Relaxed structures from a DFT study of an O vacancy in a stack of amorphous HfO2 between TiN(001) electrodes

They can include metastable forms and reference structures, such as a clean host or a free molecule. Learned potentials proposed many of the starting structures, and made any amorphous part.

A periodic cell (Hf53N65O105Ti65), relaxed in r2SCAN:
288
Lattice="10.79 0 0 0 10.79 0 -0.3902 -0.1193 27.2244" pbc="T T T"
N 0.279 0.287 0.044
N 8.57 1.959 0.021
Ti 3.976 3.172 0.029
Ti 8.108 4.039 0.031
Ti 1.515 4.89 0.032
Ti 5.635 5.693 0.033
N 7.731 6.107 0.001
N 1.093 6.916 0
Ti 3.172 7.305 0.044
Ti 7.31 8.104 0.044
Ti 4.857 9.869 0.049
Ti 2.351 0.699 0.061
N 4.427 1.122 0.05
Ti 6.488 1.591 0.056
Ti 10.625 2.296 0.059
Ti 9.811 6.521 0.088
Ti 0.685 9.006 0.071
Ti 9.039 10.729 0.069
Ti 10.232 4.437 2.043
Ti 9.413 8.595 2.041
Ti 2.779 9.422 2.044
Ti 6.916 10.27 2.038
Ti 0.281 0.304 2.143
N 2.361 0.708 2.134
Ti 4.437 1.116 2.124
N 6.505 1.542 2.122
Ti 8.583 1.951 2.116
N 10.654 2.364 2.107
Ti 1.944 2.772 2.083
N 4.011 3.2 2.094
Ti 6.087 3.606 2.054
N 8.157 4.029 2.102
N 1.523 4.851 2.088
Ti 3.581 5.281 2.063
N 5.665 5.687 2.087
Ti 7.733 6.109 2.107
N 9.822 6.518 2.111
Ti 1.118 6.924 2.125
N 3.19 7.345 2.099
Ti 5.276 7.765 2.092
N 7.339 8.182 2.099
N 0.702 9.009 2.135
N 4.85 9.84 2.119
N 9.001 10.677 2.127
N 0.297 0.299 4.25
Ti 2.374 0.701 4.25
N 4.445 1.129 4.243
Ti 6.527 1.528 4.242
N 8.597 1.955 4.234
Ti 10.666 2.375 4.208
N 1.952 2.786 4.212
Ti 4.023 3.21 4.195
N 6.104 3.616 4.195
Ti 8.18 4.031 4.214
N 10.254 4.447 4.195
Ti 1.548 4.858 4.192
N 3.611 5.275 4.206
Ti 5.679 5.693 4.194
N 7.769 6.108 4.214
Ti 9.843 6.529 4.23
N 1.127 6.937 4.21
Ti 3.199 7.361 4.203
N 5.283 7.768 4.191
Ti 7.365 8.2 4.219
N 9.432 8.599 4.222
Ti 0.71 9.019 4.232
N 2.791 9.43 4.228
Ti 4.867 9.836 4.228
N 6.939 10.257 4.215
Ti 9.011 10.664 4.263
N 6.538 1.538 6.339
Ti 1.954 2.785 6.334
N 4.042 3.202 6.315
Ti 6.122 3.606 6.318
N 8.199 4.029 6.31
Ti 10.284 4.454 6.323
N 1.556 4.866 6.342
N 5.71 5.693 6.286
Ti 7.789 6.099 6.334
N 9.864 6.52 6.332
Ti 1.126 6.946 6.292
N 3.222 7.356 6.298
Ti 5.319 7.781 6.289
N 7.385 8.187 6.323
N 0.726 9.025 6.34
N 4.881 9.851 6.336
Ti 0.309 0.313 6.36
N 2.377 0.733 6.355
Ti 4.452 1.154 6.38
Ti 8.603 1.97 6.359
N 10.679 2.378 6.361
Ti 3.645 5.254 6.362
Ti 9.463 8.592 6.382
Ti 2.797 9.451 6.41
Ti 6.953 10.252 6.375
N 9.026 10.675 6.376
Ti 5.724 5.728 8.344
Ti 3.235 7.331 8.269
Ti 2.334 0.771 8.411
Ti 6.557 1.515 8.39
N 1.965 2.811 8.44
Ti 4.056 3.273 8.389
N 6.132 3.616 8.373
Ti 8.208 3.984 8.372
N 10.295 4.454 8.416
Ti 9.969 6.503 8.404
N 1.173 6.96 8.405
N 5.314 7.777 8.395
Ti 7.384 8.223 8.381
Ti 0.73 9.001 8.393
Ti 4.947 9.784 8.381
Ti 9.036 10.68 8.438
N 0.326 0.316 8.535
Ti -0.093 2.431 8.491
Ti 1.531 4.865 8.459
N 3.649 5.32 8.51
N 7.817 6.105 8.469
N 4.454 1.153 8.557
N 8.586 1.948 8.582
N 9.5 8.601 8.575
N 2.838 9.408 8.551
N 6.968 10.23 8.55
O 8.248 4.068 10.432
O 5.766 5.749 10.421
O 10.496 2.265 10.5
O 7.635 8.154 10.502
O 0.775 9.246 10.546
O 6.561 1.225 10.601
O 4.102 3.322 10.586
O 1.714 5.16 10.554
Hf 7.722 5.991 10.591
O 9.862 6.497 10.583
O 2.467 0.577 10.662
Hf 4.476 1.399 10.704
Hf 3.806 5.311 10.684
Hf 2.866 9.247 10.66
O 4.824 10.014 10.688
O 9.008 10.638 10.775
Hf 8.425 2.179 11.049
Hf 9.729 8.499 11.145
O 3.447 7.373 11.162
Hf 0.397 0.585 11.278
Hf 6.793 9.873 11.31
Hf 0.634 5.609 12.127
O 7.342 2.943 12.598
O 5.753 8.428 12.634
O 7.748 6.139 12.713
O 10.601 7.429 12.72
O 8.362 8.955 12.715
O 4.239 1.641 12.817
O 9.661 1.569 12.765
O 4.281 5.391 12.768
O -0.068 9.916 12.831
O 1.358 1.334 12.936
O 10.13 4.325 12.89
O 2.707 9.283 12.889
O 6.939 0.203 13.072
O 2.02 3.983 13.108
Hf 4.024 7.413 13.241
O 1.966 6.61 13.505
Hf 7.893 4.374 13.683
Hf 8.983 10.711 13.706
Hf 3.972 3.606 13.754
Hf 2.916 0.496 13.865
Hf 7.191 7.724 13.903
Hf 0.483 2.941 13.99
Hf 0.963 8.466 14.035
O 6.207 4.519 14.722
O 5.484 7.007 14.724
Hf 6.205 0.626 14.95
O 2.631 2.214 14.975
O 4.508 10.273 14.978
O 7.33 9.357 15.141
O 8.14 1.212 15.185
O 9.156 3.883 15.187
O 3.03 7.844 15.209
O 1.806 10.12 15.229
O 5.156 2.266 15.263
O 9.895 9.818 15.347
O 0.736 4.615 15.435
O 3.601 4.606 15.486
O -0.061 1.729 15.608
Hf 2.16 5.994 15.641
O 8.05 6.404 15.617
O 0.292 7.138 15.599
Hf 9.912 5.551 16.291
Hf 6.068 5.778 16.287
Hf 0.503 0.068 16.546
Hf 8.873 2.5 16.645
Hf 3.805 9.226 16.555
Hf 3.799 2.655 16.79
Hf 8.309 9.723 16.851
O 6.652 0.161 17.093
O 3.228 0.741 17.241
O 7.431 3.862 17.2
O 4.951 7.574 17.195
O 9.215 0.688 17.613
O 10.252 3.632 17.625
O 4.739 4.775 17.696
O 2.096 6.401 17.688
O 2.146 9.18 17.796
O 10.334 9.341 17.768
O 2.407 3.536 18.04
O 5.292 2.27 18.145
O 10.093 6.528 18.128
O 7.56 8.429 18.203
O 0.892 0.932 18.349
O 4.643 9.766 18.435
O 6.837 6.044 18.526
Hf 0.809 7.918 18.69
Hf 6.309 3.941 18.869
Hf 2.798 -0.005 19.132
Hf 6.196 0.616 19.079
Hf 0.699 2.92 19.125
Hf 3.163 5.246 19.052
Hf 5.696 7.98 19.06
Hf 8.578 6.879 19.476
Hf 9.964 10.67 19.468
O 7.331 2.379 19.683
O 8.007 -0.003 19.942
O 9.455 8.627 20.015
O 0.987 9.783 20.025
O 10.098 1.758 20.216
O 10.242 4.16 20.189
O 4.439 6.679 20.168
O 4.584 4.043 20.259
O 1.672 6.836 20.276
O 4.646 1.02 20.396
O 1.993 4.184 20.417
O 5.998 9.578 20.432
O 2.082 1.499 20.478
O 3.221 9.535 20.821
O 7.365 4.717 20.889
O 7.194 7.452 20.876
Hf 8.715 3.068 21.021
O 9.739 6.411 21.144
Hf 7.906 9.348 21.434
Hf 3.457 2.701 21.59
Hf 0.56 5.214 21.604
Hf 5.489 5.333 21.717
Hf 1.39 -0.068 21.884
Hf 2.838 7.611 21.907
Hf 4.773 10.322 21.959
O 9.953 10.471 21.974
O 3.396 0.909 22.65
O 8.387 2.058 22.661
O 5.127 3.582 22.745
Hf 8.488 6.281 22.748
O 4.589 8.398 22.725
O 9.751 4.496 22.815
O 3.896 6.008 22.751
O 6.657 10.312 22.846
O 2.193 3.624 22.931
O 1.501 6.365 22.927
O 8.718 8.243 22.983
O 1.909 9.134 22.967
O 0.714 1.358 23.105
O 6.537 6.217 23.2
Hf 9.577 0.91 23.615
Hf 2.82 5.253 24.429
Hf 5.15 7.421 24.522
Hf 1.645 2.391 24.719
O 9.261 6.349 24.72
Hf 5.703 3.463 24.869
O 8.595 10.477 24.941
O 10.268 2.294 25.046
O 7.674 3.929 25.018
Hf 9.662 4.303 25.012
O 3.017 7.272 25.011
Hf 9.178 8.41 25.026
O 4.516 9.555 25.032
Hf 6.433 10.362 25.011
O 6.008 1.497 25.061
O 3.511 3.264 25.095
O 1.027 4.535 25.098
O 4.931 5.466 25.108
O 6.929 8.241 25.09
O 0.295 8.931 25.145
Hf 2.301 9.302 25.063
O 2.067 0.51 25.208
N 1.53 2.627 27.063
N 5.656 3.507 27.068
N 9.81 4.319 27.12
N 3.148 5.151 27.142
N 4.885 7.629 27.091
N 9.005 8.479 27.141
N 6.539 10.169 27.133
N 2.39 9.283 27.171

A periodic cell (Hf53N65O105Ti65), relaxed in r2SCAN:
288
Lattice="10.79 0 0 0 10.79 0 -0.3902 -0.1193 27.2244" pbc="T T T"
Ti 2.401 0.699 0.045
N 4.478 1.14 0.048
Ti 1.615 4.904 0.05
Ti 5.697 5.698 0.023
N 7.773 6.128 0.047
N 1.146 6.92 0.028
Ti 3.237 7.322 0.048
N 0.322 0.292 0.057
Ti 6.536 1.651 0.06
N 8.625 1.969 0.062
Ti 10.691 2.289 0.082
Ti 8.16 4.047 0.058
Ti 9.851 6.533 0.078
Ti 7.32 8.119 0.059
Ti 0.746 9.019 0.097
Ti 4.875 9.866 0.07
Ti 9.07 10.752 0.103
N 2.399 0.719 2.131
Ti 4.474 1.133 2.124
N 6.542 1.56 2.131
Ti 8.62 1.969 2.147
N 10.7 2.376 2.122
Ti 1.998 2.783 2.095
N 4.054 3.213 2.086
Ti 6.12 3.619 2.09
N 8.198 4.044 2.124
Ti 10.289 4.459 2.084
N 1.571 4.86 2.106
Ti 3.623 5.289 2.081
N 5.707 5.7 2.09
Ti 7.78 6.122 2.137
N 9.861 6.528 2.136
Ti 1.151 6.928 2.139
N 3.227 7.355 2.11
Ti 5.31 7.778 2.125
N 7.369 8.196 2.117
Ti 9.442 8.596 2.076
Ti 2.816 9.433 2.054
N 4.881 9.852 2.135
Ti 6.943 10.288 2.064
N 9.036 10.689 2.145
Ti 0.322 0.314 2.157
N 0.738 9.017 2.152
N 4.467 1.141 4.246
N 8.62 1.965 4.246
Ti 10.694 2.38 4.218
N 1.979 2.796 4.222
Ti 4.051 3.22 4.211
N 6.125 3.628 4.212
Ti 8.202 4.04 4.225
N 10.282 4.457 4.221
Ti 1.577 4.868 4.205
N 3.637 5.285 4.22
Ti 5.7 5.704 4.217
N 7.792 6.119 4.233
N 1.151 6.947 4.226
Ti 3.222 7.374 4.222
N 5.304 7.779 4.213
Ti 7.385 8.21 4.237
N 9.452 8.609 4.242
Ti 0.736 9.033 4.242
N 2.813 9.441 4.237
Ti 4.885 9.849 4.241
N 6.96 10.269 4.234
N 0.321 0.309 4.265
Ti 2.399 0.712 4.261
Ti 6.546 1.541 4.251
Ti 9.869 6.537 4.252
Ti 9.033 10.678 4.27
N 6.545 1.548 6.348
Ti 1.96 2.796 6.347
N 4.048 3.213 6.328
Ti 6.127 3.618 6.321
N 8.207 4.035 6.332
Ti 10.297 4.46 6.335
N 5.718 5.704 6.303
Ti 7.801 6.109 6.343
Ti 1.132 6.953 6.309
N 3.229 7.367 6.313
Ti 5.327 7.791 6.301
N 7.393 8.195 6.34
N 4.888 9.863 6.35
Ti 0.317 0.326 6.375
N 2.384 0.744 6.364
Ti 4.456 1.166 6.39
Ti 8.614 1.974 6.351
N 10.687 2.386 6.378
N 1.565 4.876 6.364
Ti 3.647 5.264 6.374
N 9.873 6.528 6.353
Ti 9.472 8.602 6.388
N 0.735 9.034 6.351
Ti 2.804 9.463 6.416
Ti 6.963 10.261 6.39
N 9.035 10.683 6.388
Ti 3.235 7.343 8.287
Ti 2.331 0.782 8.425
Ti 6.559 1.536 8.402
Ti 4.051 3.292 8.398
N 6.127 3.623 8.376
Ti 8.2 3.972 8.389
N 10.287 4.458 8.434
Ti 5.717 5.733 8.358
Ti 9.96 6.5 8.424
N 1.167 6.968 8.417
N 5.313 7.788 8.403
Ti 7.388 8.222 8.397
Ti 0.722 8.999 8.401
Ti 4.94 9.796 8.396
N 4.446 1.174 8.548
N 8.583 1.954 8.518
Ti -0.118 2.445 8.527
N 1.955 2.822 8.455
Ti 1.525 4.877 8.499
N 3.64 5.331 8.529
N 7.81 6.101 8.478
N 2.831 9.418 8.542
Ti 9.027 10.699 8.467
N 0.318 0.332 8.562
N 9.494 8.601 8.56
N 6.961 10.236 8.577
O 8.187 4.036 10.446
O 5.739 5.751 10.415
O 10.385 2.289 10.512
O 7.637 8.133 10.48
O 0.756 9.226 10.527
O 2.439 0.58 10.628
O 6.533 1.299 10.58
O 4.07 3.346 10.594
O 1.679 5.184 10.58
Hf 7.698 5.968 10.623
O 9.836 6.481 10.593
O 4.798 10.048 10.639
Hf 4.44 1.418 10.706
Hf 3.774 5.343 10.72
Hf 2.841 9.257 10.663
O 9.003 10.64 10.698
O 3.426 7.387 11.137
Hf 0.306 0.581 11.212
Hf 8.316 2.214 11.247
Hf 9.722 8.489 11.16
Hf 6.782 9.879 11.252
Hf 0.555 5.584 12.177
O 5.712 8.473 12.536
O 8.337 9.005 12.639
O 7.644 6.128 12.682
O 1.287 1.375 12.8
O 4.171 1.639 12.779
O 9.592 1.564 12.811
O 7.231 3.043 12.752
O 4.23 5.413 12.808
O 10.511 7.411 12.768
O 2.641 9.279 12.83
O -0.109 9.923 12.806
O 6.975 0.267 12.941
O 10.013 4.327 12.97
O 1.886 4.006 13.063
Hf 3.981 7.49 13.271
O 1.888 6.611 13.534
Hf 3.792 3.604 13.699
Hf 2.791 0.438 13.752
Hf 7.191 7.786 13.812
Hf 8.957 10.66 13.802
Hf 7.782 4.491 13.874
Hf 0.392 2.862 13.961
Hf 0.845 8.468 14.124
O 5.474 7.179 14.689
O 4.431 10.303 14.744
Hf 6.101 0.743 14.769
O 2.448 2.2 14.841
O 7.363 9.418 15.013
O 5.005 2.366 15.143
O 6.26 4.713 15.105
O 8.049 1.199 15.157
O 2.955 7.906 15.182
O 1.729 10.158 15.168
O 9.898 9.614 15.338
O 8.967 3.899 15.378
O 0.593 4.657 15.447
O 8.178 6.559 15.363
O -0.085 1.569 15.505
O 3.441 4.535 15.484
Hf 2.06 6.006 15.631
O 0.302 7.191 15.772
Hf 9.76 5.547 16.406
Hf 6.216 6.226 16.397
Hf 3.785 9.408 16.472
Hf 9.019 2.319 16.645
Hf 3.536 2.622 16.609
O 6.232 0.008 16.737
Hf 0.409 10.657 16.651
Hf 8.04 9.651 16.926
O 3.284 0.674 17.081
O 4.81 7.763 17.141
O 9.335 0.469 17.436
O 7.349 2.456 17.668
O 10.205 3.638 17.704
O 7.674 5.28 17.729
O 2.115 6.413 17.707
O 2.003 9.299 17.716
O 4.995 5.228 17.816
O 7.286 7.897 17.817
O 4.928 2.53 18.045
O 2.367 3.614 17.994
O 10.151 9.155 17.965
O 1.016 1.091 18.157
O 10.054 6.47 18.25
O 4.542 9.891 18.478
Hf 0.786 7.791 18.551
Hf 5.974 0.844 18.669
Hf 6.364 3.886 18.689
O 7.581 10.435 18.881
Hf 3.264 5.236 18.974
Hf 2.708 0.099 19.059
Hf 0.678 2.892 19.131
Hf 5.456 8.046 19.08
Hf 8.287 6.542 19.418
Hf 9.54 10.425 19.596
O 9.739 1.64 19.879
O 3.989 6.966 20.047
O 6.844 2.215 20.066
O 8.732 8.496 20.15
O 0.723 9.998 20.101
O 4.473 1.01 20.213
O 4.668 4.209 20.227
O 7.485 4.713 20.304
O 1.969 1.618 20.426
O 2.04 4.341 20.413
O 1.247 7.063 20.381
O 10.294 3.915 20.477
O 5.942 9.316 20.604
O 3.081 9.623 20.758
Hf 8.524 2.906 20.886
O 9.377 6.286 21.208
Hf 3.436 2.829 21.49
Hf 0.442 5.377 21.508
Hf 5.733 5.375 21.671
Hf 1.52 -0.043 21.83
Hf 2.814 7.623 21.804
Hf 7.654 8.999 21.777
Hf 4.736 10.431 21.821
O 9.086 10.572 21.788
O 3.302 0.938 22.559
O 6.64 7.187 22.566
O 8.421 2.345 22.75
O 4.968 3.505 22.69
O 4.157 6.161 22.717
O 1.707 6.23 22.847
O 4.299 8.657 22.792
O 1.731 9.096 22.925
O 6.473 10.352 22.936
O 0.544 1.179 23.044
O 2.214 3.527 22.953
O 7.074 4.751 23.012
O 10.054 4.767 23.091
Hf 8.53 6.174 23.064
O 8.954 8.184 23.108
Hf 9.428 0.942 23.545
Hf 2.952 5.213 24.325
Hf 5.15 7.537 24.329
Hf 5.932 3.582 24.597
Hf 1.709 2.367 24.662
O 10.347 2.281 25.044
O 5.128 5.535 25.008
O 9.257 6.367 25.043
O 3.081 7.246 25.002
Hf 2.32 9.269 24.982
Hf 6.404 10.43 25.048
O 8.571 10.505 24.953
O 6.11 1.597 25.057
O 3.607 3.291 25.095
Hf 9.839 4.289 25.098
O 1.182 4.543 25.148
O 6.935 8.252 25.1
Hf 9.205 8.455 25.111
O 4.543 9.534 25.128
O 2.128 0.493 25.166
O 7.855 3.874 25.237
O 0.335 8.919 25.208
N 1.602 2.625 27.067
N 5.726 3.542 27.062
N 2.43 9.285 27.138
Ti 3.675 3.078 27.205
N 9.898 4.32 27.201
N 3.237 5.169 27.164
N 4.918 7.642 27.188
N 9.034 8.505 27.214
N 6.566 10.195 27.167

A periodic cell (Hf53N65O105Ti65, net moment 1 μB), relaxed in r2SCAN:
288
Lattice="10.79 0 0 0 10.79 0 -0.3902 -0.1193 27.2244" pbc="T T T"
Ti 4.017 3.199 0.001
Ti 5.654 5.68 0.046
N 7.737 6.131 0.038
N 1.096 6.935 0.023
N 0.274 0.312 0.061
Ti 2.348 0.723 0.068
N 4.432 1.155 0.054
Ti 6.496 1.657 0.061
N 8.586 1.98 0.065
Ti 10.646 2.311 0.082
Ti 8.129 4.055 0.065
Ti 1.558 4.902 0.054
Ti 9.819 6.545 0.077
Ti 3.145 7.325 0.059
Ti 7.311 8.128 0.062
Ti 0.673 9.032 0.095
Ti 4.839 9.927 0.066
Ti 9.027 10.766 0.096
N 2.36 0.73 2.143
Ti 4.435 1.14 2.134
N 6.505 1.568 2.13
Ti 8.588 1.975 2.149
N 10.66 2.387 2.125
Ti 1.951 2.794 2.1
N 4.016 3.223 2.094
Ti 6.088 3.633 2.092
N 8.161 4.052 2.128
Ti 10.245 4.464 2.081
N 1.529 4.871 2.109
Ti 3.584 5.3 2.084
N 5.666 5.711 2.1
Ti 7.737 6.133 2.132
N 9.821 6.539 2.133
Ti 1.114 6.939 2.142
N 3.186 7.365 2.113
Ti 5.27 7.79 2.094
N 7.332 8.204 2.114
Ti 9.4 8.61 2.061
Ti 2.779 9.443 2.057
N 4.843 9.864 2.131
Ti 6.904 10.292 2.051
N 8.996 10.697 2.142
Ti 0.283 0.327 2.162
N 0.697 9.028 2.154
N 8.589 1.972 4.249
Ti 10.661 2.389 4.223
N 1.946 2.804 4.226
Ti 4.02 3.226 4.21
N 6.095 3.635 4.214
Ti 8.171 4.048 4.227
N 10.249 4.464 4.219
Ti 1.544 4.876 4.208
N 3.604 5.293 4.221
Ti 5.667 5.712 4.209
N 7.761 6.126 4.231
N 1.117 6.954 4.228
Ti 3.189 7.381 4.213
N 5.273 7.787 4.198
Ti 7.353 8.218 4.232
N 9.42 8.617 4.239
Ti 0.7 9.039 4.248
N 2.78 9.448 4.237
Ti 4.857 9.857 4.234
N 6.928 10.276 4.228
N 0.288 0.317 4.268
Ti 2.367 0.718 4.262
N 4.436 1.148 4.25
Ti 6.516 1.546 4.252
Ti 9.836 6.548 4.252
Ti 9 10.682 4.276
N 6.521 1.553 6.348
Ti 1.937 2.801 6.348
N 4.023 3.218 6.328
Ti 6.102 3.624 6.324
N 8.181 4.042 6.332
Ti 10.27 4.467 6.337
N 5.692 5.709 6.302
Ti 7.772 6.114 6.344
Ti 1.107 6.959 6.308
N 3.205 7.372 6.309
Ti 5.303 7.796 6.302
N 7.368 8.2 6.335
N 4.864 9.866 6.344
Ti 0.292 0.33 6.374
N 2.36 0.748 6.365
Ti 4.434 1.169 6.39
Ti 8.587 1.98 6.356
N 10.662 2.391 6.38
N 1.539 4.881 6.363
Ti 3.623 5.27 6.375
N 9.847 6.534 6.352
Ti 9.445 8.606 6.394
N 0.709 9.039 6.351
Ti 2.781 9.466 6.415
Ti 6.937 10.264 6.388
N 9.01 10.688 6.39
Ti 3.216 7.343 8.283
Ti 2.313 0.782 8.423
Ti 6.542 1.536 8.401
Ti 4.03 3.294 8.399
N 6.107 3.626 8.379
Ti 8.18 3.98 8.39
N 10.266 4.462 8.434
Ti 5.696 5.737 8.359
Ti 9.939 6.504 8.421
N 1.147 6.97 8.416
N 5.292 7.79 8.402
Ti 7.366 8.226 8.395
Ti 0.706 9.002 8.399
Ti 4.925 9.798 8.392
N 4.43 1.172 8.544
N 8.566 1.958 8.539
Ti 10.659 2.45 8.521
N 1.937 2.825 8.456
Ti 1.505 4.881 8.49
N 3.62 5.334 8.532
N 7.788 6.106 8.482
N 2.816 9.42 8.54
Ti 9.009 10.699 8.464
N 0.303 0.334 8.566
N 9.477 8.605 8.574
N 6.945 10.24 8.571
O 5.722 5.751 10.423
O 10.401 2.293 10.514
O 8.182 4.044 10.453
O 7.618 8.139 10.486
O 0.753 9.221 10.524
O 2.437 0.574 10.631
O 6.53 1.287 10.589
O 4.056 3.341 10.597
O 1.661 5.185 10.584
Hf 7.677 5.976 10.622
O 9.821 6.478 10.597
O 4.793 10.041 10.649
Hf 4.44 1.414 10.691
Hf 3.756 5.333 10.717
Hf 2.839 9.247 10.656
O 8.994 10.647 10.71
O 3.424 7.379 11.148
Hf 9.711 8.489 11.144
Hf 0.317 0.577 11.209
Hf 8.336 2.204 11.207
Hf 6.771 9.878 11.272
Hf 0.54 5.584 12.171
O 5.715 8.467 12.562
O 8.338 8.993 12.647
O 7.26 3.02 12.736
O 7.654 6.129 12.702
O 1.313 1.339 12.819
O 4.195 1.637 12.772
O 9.622 1.555 12.796
O 4.239 5.405 12.813
O 10.505 7.408 12.76
O 2.668 9.269 12.837
O -0.098 9.912 12.787
O 6.972 0.248 12.975
O 10.017 4.314 12.997
O 1.914 3.991 13.066
Hf 3.991 7.468 13.261
O 1.878 6.593 13.522
Hf 2.849 0.428 13.739
Hf 3.833 3.587 13.706
Hf 7.824 4.462 13.838
Hf 7.199 7.783 13.844
Hf 8.978 10.656 13.777
Hf 0.442 2.851 13.952
Hf 0.841 8.456 14.109
O 5.481 7.172 14.712
Hf 6.168 0.729 14.828
O 2.511 2.182 14.839
O 4.471 10.313 14.813
O 7.415 9.424 15.045
O 8.116 1.242 15.126
O 6.262 4.684 15.059
O 5.052 2.343 15.16
O 2.968 7.859 15.178
O 1.808 10.111 15.171
O 9.979 9.626 15.296
O 8.937 3.936 15.424
O 8.152 6.59 15.426
O 0.005 1.608 15.546
O 3.458 4.513 15.492
O 0.588 4.625 15.451
Hf 2.051 5.964 15.608
O 0.289 7.157 15.746
Hf 9.76 5.567 16.428
Hf 6.19 6.133 16.379
Hf 3.729 9.357 16.449
Hf 9.059 2.338 16.65
Hf 3.585 2.608 16.632
Hf 0.488 10.676 16.608
O 6.385 0.043 16.809
Hf 8.112 9.645 16.95
O 3.127 0.677 17.11
O 4.793 7.718 17.168
O 9.373 0.46 17.366
O 7.436 2.478 17.738
O 10.261 3.635 17.721
O 2.118 6.38 17.688
O 4.958 5.128 17.803
O 7.659 5.308 17.757
O 2.054 9.221 17.75
O 10.254 9.163 17.892
O 4.998 2.426 18.037
O 2.405 3.569 18.024
O 7.309 7.979 17.952
O 0.898 0.914 18.328
O 10.055 6.478 18.282
O 4.575 9.9 18.415
Hf 0.825 7.764 18.613
Hf 6.375 3.867 18.712
Hf 6.069 0.809 18.758
Hf 3.24 5.25 19.019
Hf 5.483 8.107 19.032
O 7.747 10.489 18.97
Hf 2.74 0.034 19.101
Hf 0.696 2.85 19.146
Hf 8.319 6.616 19.486
Hf 9.756 10.499 19.466
O 9.742 1.683 19.813
O 6.851 2.202 20.119
O 8.952 8.551 20.085
O 4.487 0.975 20.239
O 4.7 4.143 20.228
O 4.305 6.831 20.176
O 0.835 9.82 20.157
O 7.528 4.689 20.345
O 1.597 6.866 20.3
O 2.119 4.217 20.428
O 1.991 1.537 20.467
O 10.375 3.856 20.515
O 6.029 9.41 20.523
O 3.198 9.52 20.773
Hf 8.556 2.899 20.879
O 9.697 6.317 21.101
O 7.136 7.055 21.429
Hf 3.494 2.766 21.505
Hf 0.596 5.274 21.547
Hf 5.696 5.375 21.632
Hf 7.817 9.18 21.617
O 9.267 10.651 21.76
Hf 1.563 -0.077 21.877
Hf 2.97 7.601 21.875
Hf 4.801 10.381 21.864
O 3.354 0.884 22.581
O 5.052 3.5 22.682
O 8.422 2.39 22.751
O 4.239 6.145 22.809
Hf 8.604 6.237 22.838
O 4.535 8.572 22.84
O 2.224 3.53 22.941
O 1.771 6.246 22.875
O 6.576 10.425 22.886
O 10.031 4.758 23.042
O 1.877 9.07 22.957
O 0.582 1.162 23.069
O 8.823 8.237 23.069
O 6.953 5.131 23.174
Hf 9.439 0.984 23.57
Hf 2.915 5.21 24.384
Hf 1.662 2.392 24.678
Hf 5.888 3.615 24.655
Hf 4.997 7.565 24.725
O 9.231 6.391 24.944
O 8.544 10.534 24.938
O 10.309 2.312 25.023
O 6.886 8.266 25.027
Hf 6.382 10.461 25.012
O 6.056 1.612 25.055
O 3.566 3.287 25.099
Hf 9.761 4.344 25.068
O 1.129 4.547 25.138
O 5.02 5.516 25.118
O 2.939 7.263 25.059
Hf 9.125 8.449 25.102
Hf 2.228 9.316 25.051
O 4.46 9.627 25.138
O 2.072 0.526 25.196
O 7.812 3.843 25.227
O 0.253 8.959 25.174
N 1.552 2.644 27.072
N 5.687 3.544 27.068
N 4.882 7.651 27.056
N 6.528 10.208 27.135
N 9.85 4.332 27.182
N 3.181 5.175 27.171
N 8.988 8.515 27.202
N 2.378 9.305 27.173
